Relaxed structures: Mo(110) on HfN(001) (rock salt structure)

The metal film is strained to fit the substrate, and the learned potential PET-MAD placed it. DFT then relaxed the substrate's upper half and the film's two nearest planes, with the rest of the film rigid.

The substrate's slab alone (36 Hf and 36 N atoms), relaxed in r2SCAN+rVV10:
72
Lattice="3.1926 3.1926 0 -12.7705 15.9631 0 0 0 27.1593" pbc="T T F"
N 1.596 1.596 5.5
N -1.596 4.788 5.5
N 1.596 4.788 5.5
N -4.789 7.981 5.5
N -1.596 7.981 5.5
N -7.982 11.174 5.5
N -4.789 11.174 5.5
N -11.174 14.366 5.5
N -7.981 14.366 5.5
Hf 0 0 5.663
Hf 0 3.192 5.663
Hf -3.193 6.385 5.663
Hf 0 6.385 5.663
Hf -6.385 9.578 5.663
Hf -3.192 9.578 5.663
Hf -9.578 12.77 5.663
Hf -6.385 12.77 5.663
Hf -9.578 15.963 5.663
N 0 0 7.816
Hf 1.596 1.596 7.816
N 0 3.193 7.816
Hf -1.596 4.789 7.816
Hf 1.596 4.789 7.816
N -3.193 6.385 7.816
N 0 6.385 7.816
Hf -4.789 7.981 7.816
Hf -1.596 7.981 7.816
N -6.385 9.578 7.816
N -3.193 9.578 7.816
Hf -7.982 11.174 7.816
Hf -4.789 11.174 7.816
N -9.578 12.771 7.816
N -6.385 12.77 7.816
Hf -11.174 14.367 7.816
Hf -7.982 14.367 7.816
N -9.578 15.963 7.816
Hf 0 0 10.067
N 1.596 1.596 10.098
Hf 0 3.193 10.067
N -1.596 4.789 10.098
N 1.596 4.789 10.098
Hf -3.193 6.385 10.067
Hf 0 6.385 10.067
N -4.789 7.981 10.098
N -1.596 7.981 10.098
Hf -6.385 9.578 10.067
Hf -3.193 9.578 10.067
N -7.982 11.174 10.098
N -4.789 11.174 10.098
Hf -9.578 12.771 10.067
Hf -6.385 12.771 10.067
N -11.174 14.367 10.098
N -7.982 14.367 10.098
Hf -9.578 15.963 10.067
Hf 1.596 1.596 12.243
Hf -1.596 4.789 12.243
Hf 1.597 4.789 12.243
Hf -4.789 7.981 12.243
Hf -1.596 7.981 12.243
Hf -7.981 11.174 12.243
Hf -4.789 11.174 12.243
Hf -11.174 14.367 12.243
Hf -7.981 14.367 12.243
N 0 0 12.394
N 0 3.192 12.394
N -3.193 6.385 12.394
N 0 6.385 12.394
N -6.385 9.578 12.394
N -3.193 9.578 12.394
N -9.578 12.77 12.394
N -6.385 12.77 12.394
N -9.578 15.963 12.394

The strained film alone (52 Mo atoms), relaxed in r2SCAN+rVV10:
52
Lattice="3.1926 3.1926 0 -12.7705 15.9631 0 0 0 27.1593" pbc="T T F"
Mo -0.801 2.534 14.564
Mo 1.9 3.025 14.564
Mo -3.012 4.744 14.564
Mo -0.31 5.235 14.564
Mo -5.222 6.955 14.564
Mo -2.52 7.446 14.564
Mo -4.731 9.656 14.564
Mo -6.941 11.866 14.564
Mo -4.239 12.357 14.564
Mo -9.151 14.077 14.564
Mo -6.45 14.568 14.564
Mo -11.361 16.287 14.564
Mo -8.66 16.778 14.564
Mo 0.307 1.427 16.678
Mo -1.903 3.638 16.678
Mo 0.798 4.129 16.678
Mo -4.114 5.848 16.678
Mo -1.412 6.339 16.678
Mo -6.324 8.058 16.678
Mo -3.622 8.549 16.678
Mo -5.833 10.76 16.678
Mo -8.043 12.97 16.678
Mo -5.341 13.461 16.678
Mo -10.253 15.18 16.678
Mo -7.552 15.671 16.678
Mo -9.762 17.882 16.678
Mo -0.798 2.534 18.89
Mo 1.904 3.025 18.89
Mo -3.008 4.744 18.89
Mo -0.307 5.235 18.89
Mo -5.218 6.954 18.89
Mo -2.517 7.445 18.89
Mo -4.727 9.656 18.89
Mo -6.937 11.866 18.89
Mo -4.236 12.357 18.89
Mo -9.148 14.076 18.89
Mo -6.446 14.567 18.89
Mo -11.358 16.286 18.89
Mo -8.656 16.778 18.89
Mo 0.307 1.428 21.113
Mo -1.903 3.639 21.113
Mo 0.799 4.13 21.113
Mo -4.113 5.849 21.113
Mo -1.412 6.34 21.113
Mo -6.323 8.059 21.113
Mo -3.622 8.55 21.113
Mo -5.832 10.761 21.113
Mo -8.043 12.971 21.113
Mo -5.341 13.462 21.113
Mo -10.253 15.181 21.113
Mo -7.551 15.672 21.113
Mo -9.762 17.883 21.113
